Relaxed point defects in Hf3AlC2 (P63/mmc)

Each is one defect in a periodic cell, named by the atoms that it adds and removes. Nearby atoms may have rearranged, and its site needn't be the most stable one. Unless it was free, the lattice is the bulk crystal's, which may come from another functional.

One C vacancy (Al18C35Hf54), relaxed in r2SCAN:
107
Lattice="-9.8446 0 0 4.9223 -8.5257 0 0 0 19.6137" pbc="T T T"
Hf -3.281 -5.684 -0.001
Hf 0 -5.685 -0.001
Hf 3.281 -5.684 -0.001
Hf -8.203 -2.841 -0.001
Hf -1.642 -2.841 -0.001
Hf 0 0 -0.001
C -3.281 -7.579 1.383
C 0 -7.579 1.382
C 3.281 -7.579 1.383
C -4.922 -4.736 1.383
C -1.641 -4.737 1.384
C 1.641 -4.737 1.384
C -6.563 -1.894 1.382
C -3.282 -1.894 1.382
C 0 -1.894 1.384
Hf -4.922 -6.631 2.559
Hf -1.641 -6.632 2.56
Hf 1.641 -6.632 2.56
Hf -6.562 -3.789 2.56
Hf -3.282 -3.789 2.56
Hf 0 -3.789 2.56
Hf -8.204 -0.947 2.56
Hf -4.922 -0.947 2.558
Hf -1.641 -0.947 2.56
Al -4.922 -8.521 4.903
Al -6.559 -5.686 4.903
Al -3.285 -5.686 4.903
Al 0 -5.69 4.904
Al -8.199 -2.839 4.904
Al -4.922 -2.836 4.902
Al -1.646 -2.839 4.904
Al -6.558 -0.003 4.902
Al -3.287 -0.003 4.902
Hf -1.634 -6.64 7.239
Hf 1.634 -6.64 7.239
Hf -6.559 -3.779 7.239
Hf -3.286 -3.779 7.239
Hf -8.193 -0.949 7.239
Hf -4.922 -0.947 7.248
Hf -1.652 -0.949 7.239
Hf -4.922 -6.631 7.251
Hf 0 -3.789 7.253
C -3.289 -7.574 8.429
C 0 -7.577 8.426
C 3.289 -7.574 8.429
C -4.922 -4.745 8.429
C -1.649 -4.741 8.432
C 1.649 -4.741 8.432
C -6.564 -1.895 8.426
C -3.28 -1.895 8.426
C 0 -1.885 8.432
Hf -1.648 -8.522 9.813
Hf 1.648 -8.522 9.813
Hf -3.227 -5.652 9.771
Hf 0 -5.682 9.81
Hf 3.227 -5.652 9.771
Hf -4.922 -2.85 9.813
Hf -1.639 -2.843 9.81
Hf 1.639 -2.843 9.81
Hf 0 -0.063 9.771
C -1.657 -6.63 11.192
C 1.657 -6.63 11.192
C -6.555 -3.804 11.192
C -3.289 -3.804 11.192
C 0 -3.789 11.197
C -8.213 -0.933 11.192
C -4.922 -0.947 11.197
C -1.632 -0.933 11.192
Hf -3.248 -7.598 12.411
Hf 0 -7.575 12.369
Hf 3.248 -7.598 12.411
Hf -4.922 -4.698 12.411
Hf -1.644 -4.739 12.371
Hf 1.644 -4.739 12.371
Hf -6.566 -1.896 12.369
Hf -3.278 -1.896 12.369
Hf 0 -1.89 12.371
Al -4.922 -8.522 14.715
Al -1.671 -8.508 14.71
Al 1.671 -8.508 14.71
Al -6.56 -5.685 14.715
Al -3.284 -5.685 14.715
Al 0 -5.68 14.706
Al -4.922 -2.877 14.71
Al -1.637 -2.844 14.706
Al 1.637 -2.844 14.706
Hf 0 -7.579 17.047
Hf -6.562 -1.894 17.047
Hf -3.282 -1.894 17.047
Hf -3.283 -7.577 17.051
Hf 3.283 -7.577 17.051
Hf -4.922 -4.738 17.051
Hf -1.641 -4.737 17.052
Hf 1.641 -4.737 17.052
Hf 0 -1.894 17.052
C -4.922 -6.631 18.231
C -1.641 -6.631 18.228
C 1.641 -6.631 18.228
C -6.563 -3.789 18.228
C -3.282 -3.789 18.228
C 0 -3.789 18.229
C -8.204 -0.947 18.228
C -4.922 -0.947 18.223
C -1.641 -0.947 18.228
Hf -4.922 -2.842 19.611
Hf -6.563 0 19.611
Hf -3.281 0 19.611
